Relaxed crystal structures

CuInGaO4 (P21/m), relaxed in r2SCAN:
{"group": "P2_1/m", "cell": {"a": 5.895, "b": 3.324, "c": 8.483, "beta": 103.82}, "sites": [["In", "2e", 0.2566, 0.25, 0.0063], ["Cu", "2e", 0.4514, 0.25, 0.6347], ["Ga", "2e", 0.9624, 0.75, 0.6468], ["O", "2e", 0.5354, 0.25, 0.8705], ["O", "2e", 0.0438, 0.75, 0.878], ["O", "2e", 0.3577, 0.25, 0.3959], ["O", "2e", 0.9011, 0.75, 0.383]]}

La2CuGaO6 (R-3), relaxed in r2SCAN:
{"group": "R-3", "cell": {"a": 5.531, "c": 13.272}, "sites": [["La", "6c", 0, 0, 0.2496], ["Cu", "3a", 0, 0, 0], ["Ga", "3b", 0, 0, 0.5], ["O", "18f", 0.5598, -0.001, 0.2497]]}

La2CuGaO6 (P21/c), relaxed in r2SCAN:
{"group": "P2_1/c", "cell": {"a": 7.723, "b": 5.527, "c": 5.464, "beta": 90.46}, "sites": [["La", "4e", 0.2447, 0.9975, 0.0109], ["Cu", "2c", 0, 0, 0.5], ["Ga", "2d", 0.5, 0, 0.5], ["O", "4e", 0.2489, 0.0646, 0.4947], ["O", "4e", 0.0331, 0.7489, 0.2514], ["O", "4e", 0.4671, 0.7198, 0.2806]]}

TlCuGaO4 (P21/m), relaxed in r2SCAN:
{"group": "P2_1/m", "cell": {"a": 6.019, "b": 3.402, "c": 8.538, "beta": 103.91}, "sites": [["Tl", "2e", 0.2564, 0.25, 0.0082], ["Cu", "2e", 0.4527, 0.25, 0.6311], ["Ga", "2e", 0.9596, 0.75, 0.6397], ["O", "2e", 0.532, 0.25, 0.8615], ["O", "2e", 0.0429, 0.75, 0.8694], ["O", "2e", 0.358, 0.25, 0.3966], ["O", "2e", 0.9048, 0.75, 0.3874]]}

LaCu3Ga2Rh2O12 (Pn-3), relaxed in r2SCAN:
{"group": "Pn-3", "origin": 2, "cell": {"a": 7.387}, "sites": [["La", "2a", 0.25, 0.25, 0.25], ["Cu", "6d", 0.25, 0.75, 0.75], ["Ga", "4b", 0, 0, 0], ["Rh", "4c", 0.5, 0.5, 0.5], ["O", "24h", 0.2471, 0.4211, 0.5624]]}

YCu3Ga2Rh2O12 (Pn-3), relaxed in r2SCAN:
{"group": "Pn-3", "origin": 2, "cell": {"a": 7.337}, "sites": [["Y", "2a", 0.25, 0.25, 0.25], ["Cu", "6d", 0.25, 0.75, 0.75], ["Ga", "4b", 0, 0, 0], ["Rh", "4c", 0.5, 0.5, 0.5], ["O", "24h", 0.2471, 0.4179, 0.5569]]}

LaCu3Rh4O12 (Im-3), relaxed in r2SCAN:
{"group": "Im-3", "cell": {"a": 7.447}, "sites": [["La", "2a", 0, 0, 0], ["Cu", "6b", 0, 0.5, 0.5], ["Rh", "8c", 0.25, 0.25, 0.25], ["O", "24g", 0, 0.1667, 0.3113]]}

LaYCu6Ga4Rh4O24 (P23), relaxed in r2SCAN:
{"group": "P23", "cell": {"a": 7.362}, "sites": [["La", "1a", 0, 0, 0], ["Y", "1b", 0.5, 0.5, 0.5], ["Cu", "3c", 0, 0.5, 0.5], ["Cu", "3d", 0.5, 0, 0], ["Ga", "4e", 0.749, 0.749, 0.749], ["Rh", "4e", 0.2506, 0.2506, 0.2506], ["O", "12j", 0.9967, 0.1718, 0.3128], ["O", "12j", 0.5025, 0.3327, 0.1935]]}

LaYCu6Ga4Rh4O24 (Fd-3), relaxed in r2SCAN:
{"group": "Fd-3", "origin": 2, "cell": {"a": 14.724}, "sites": [["La", "8a", 0.125, 0.125, 0.125], ["Y", "8b", 0.625, 0.625, 0.625], ["Cu", "48f", 0.3765, 0.125, 0.125], ["Ga", "16c", 0, 0, 0], ["Ga", "16d", 0.5, 0.5, 0.5], ["Rh", "32e", 0.2503, 0.2503, 0.2503], ["O", "96g", 0.1237, 0.2107, 0.2821], ["O", "96g", 0.6235, 0.7088, 0.7776]]}

LaYCu6Ga4Rh4O24 (P2/m), relaxed in r2SCAN:
{"group": "P2/m", "cell": {"a": 7.37, "b": 7.329, "c": 7.406, "beta": 91.04}, "sites": [["La", "1a", 0, 0, 0], ["Y", "1h", 0.5, 0.5, 0.5], ["Cu", "1b", 0, 0.5, 0], ["Cu", "1c", 0, 0, 0.5], ["Cu", "1d", 0.5, 0, 0], ["Cu", "1e", 0.5, 0.5, 0], ["Cu", "1f", 0, 0.5, 0.5], ["Cu", "1g", 0.5, 0, 0.5], ["Rh", "4o", 0.2509, 0.251, 0.2505], ["Ga", "4o", 0.2509, 0.2509, 0.7489], ["O", "4o", 0.9984, 0.1726, 0.3139], ["O", "4o", 0.1714, 0.3136, 0.9969], ["O", "2m", 0.3093, 0, 0.1638], ["O", "2m", 0.3112, 0, 0.8259], ["O", "4o", 0.4986, 0.6681, 0.8082], ["O", "4o", 0.6668, 0.8077, 0.4973], ["O", "2n", 0.7998, 0.5, 0.6576], ["O", "2n", 0.8071, 0.5, 0.329]]}
